Relaxed structures: CdSe/In0.5Al0.5As on CdS0.5625Se0.4375(110)

Each layer is strained to the substrate's lattice, and an alloy is one quasirandom cell.

Bulk In0.5Al0.5As, strained in its (110) plane (8 Al, 16 As and 8 In atoms), relaxed in r2SCAN+rVV10:
32
Lattice="8.4471 0 0 0 11.946 0 0 0 8.2096" pbc="T T T"
As 6.334 4.377 0.922
As 2.221 10.464 0.921
As 2.109 4.492 1.028
In 4.258 6.009 0.99
In 8.409 6.013 0.987
As 6.221 10.354 1.026
Al 4.256 11.876 0.993
In 8.412 11.876 0.991
As 4.225 1.276 3.078
In 2.15 2.919 3.117
In 6.301 2.916 3.115
As 8.338 7.595 3.077
In 2.147 8.995 3.114
Al 6.303 8.994 3.112
As 0.003 1.389 3.183
As 4.339 7.481 3.183
As 2.221 4.607 5.133
As 6.333 10.465 5.133
As 6.221 4.492 5.241
Al 4.255 6.018 5.165
In 8.412 6.012 5.167
As 2.111 10.575 5.241
Al 4.253 11.884 5.162
Al 8.415 11.894 5.164
As 8.339 1.502 7.073
In 2.147 2.92 7.148
Al 6.303 2.926 7.15
As 4.226 7.594 7.073
Al 2.144 9.011 7.15
As 4.337 1.39 7.181
As 0.002 7.708 7.181
Al 6.306 9.002 7.152

A superlattice of the two layers (16 Al, 32 As, 32 Cd, 16 In and 32 Se atoms), relaxed in r2SCAN:
128
Lattice="8.4471 0 0 0 11.946 0 0 0 34.1668" pbc="T T T"
Cd 8.427 0.023 0.949
Cd 4.225 6.049 0.92
Cd 4.237 0.031 0.961
Se 6.327 4.345 0.994
Cd 8.437 6.036 0.972
Se 2.119 10.335 1.045
Se 6.323 10.302 1.017
Se 2.112 4.42 1.137
Cd 6.338 2.886 3.237
Se 0.002 1.316 3.267
Se 4.221 1.324 3.275
Cd 2.109 2.894 3.302
Se 4.23 7.288 3.277
Se 8.44 7.293 3.317
Cd 2.112 8.844 3.269
Cd 6.334 8.855 3.27
Se 2.113 4.317 5.519
Se 6.336 4.304 5.466
Cd 4.229 5.879 5.505
Cd 8.443 5.877 5.536
Se 2.114 10.294 5.474
Se 6.333 10.298 5.48
Cd 0.001 11.86 5.5
Cd 4.223 11.866 5.511
Se 0.001 1.329 7.722
Se 4.225 1.323 7.745
Cd 2.116 2.893 7.736
Cd 6.334 2.895 7.7
Se 4.228 7.309 7.72
Se 8.445 7.315 7.74
Cd 2.116 8.877 7.702
Cd 6.334 8.885 7.713
Se 2.115 4.326 9.947
Se 6.335 4.317 9.925
Cd 4.228 5.893 9.947
Se 2.115 10.29 9.931
Cd 0 11.853 9.946
Cd 8.445 5.888 9.96
Se 6.335 10.285 9.951
Cd 4.228 11.858 9.983
Cd 6.333 2.895 12.145
Cd 2.114 8.862 12.148
Se 0.001 1.334 12.162
Se 4.227 1.322 12.218
Cd 2.118 2.892 12.156
Se 0 7.297 12.188
Se 4.227 7.297 12.179
Cd 6.336 8.869 12.182
Se 2.118 4.284 14.394
Se 6.333 4.288 14.385
Cd 0.003 5.855 14.405
Cd 4.225 5.859 14.396
Se 2.116 10.292 14.362
Se 6.337 10.289 14.407
Cd 0.001 11.845 14.377
Cd 4.227 11.844 14.452
Se 0 1.347 16.603
Se 4.232 7.362 16.582
Se 8.44 7.407 16.559
Cd 2.123 2.949 16.685
Cd 6.334 2.949 16.668
Cd 2.132 8.986 16.674
Cd 6.316 9.008 16.739
Se 4.236 1.285 16.758
As 2.11 4.535 18.732
As 2.225 10.556 18.739
As 6.336 4.484 18.752
In 8.425 6.026 18.823
Al 4.231 11.943 18.835
In 4.244 6.015 18.871
As 6.213 10.493 18.877
In 8.433 11.905 18.878
As 8.344 7.724 20.817
As 4.219 1.404 20.868
In 2.153 3.049 20.879
In 6.295 3.035 20.928
In 2.149 9.118 20.924
Al 6.302 9.119 20.912
As 0.004 1.528 20.98
As 4.334 7.606 20.968
Al 4.252 0.053 22.944
As 2.218 4.73 22.905
In 8.41 6.136 22.921
As 6.335 10.579 22.936
Al 8.415 0.067 22.953
As 6.219 4.619 23.046
Al 4.253 6.139 22.953
As 2.109 10.695 23.049
As 8.336 1.624 24.858
In 2.144 3.041 24.925
Al 6.302 3.048 24.949
As 4.224 7.715 24.861
As 0 7.821 24.949
Al 6.307 9.119 24.948
As 4.336 1.514 24.951
Al 2.14 9.128 24.951
As 6.333 4.49 26.936
As 2.22 10.58 26.931
Al 4.253 0.05 26.965
In 8.414 0.05 26.983
As 2.108 4.607 27.024
In 4.257 6.124 26.983
In 8.408 6.128 26.971
As 6.22 10.478 27.021
As 4.222 1.389 29.041
In 2.152 3.038 29.122
In 6.3 3.027 29.131
As 8.339 7.723 29.055
In 2.149 9.118 29.133
Al 6.304 9.117 29.102
As 0.005 1.502 29.177
As 4.34 7.602 29.17
Al 4.253 0.053 31.119
As 2.215 4.754 31.132
In 8.408 6.149 31.148
As 6.335 10.577 31.131
Al 8.415 0.065 31.161
As 6.226 4.633 31.242
Al 4.258 6.156 31.162
As 2.11 10.689 31.278
As 4.34 1.573 33.042
As 8.327 1.611 33.062
In 2.125 2.992 33.069
Al 6.314 3.036 33.113
As 4.223 7.702 33.075
Al 6.326 9.047 33.097
Al 2.122 9.062 33.139
As 0.001 7.77 33.202
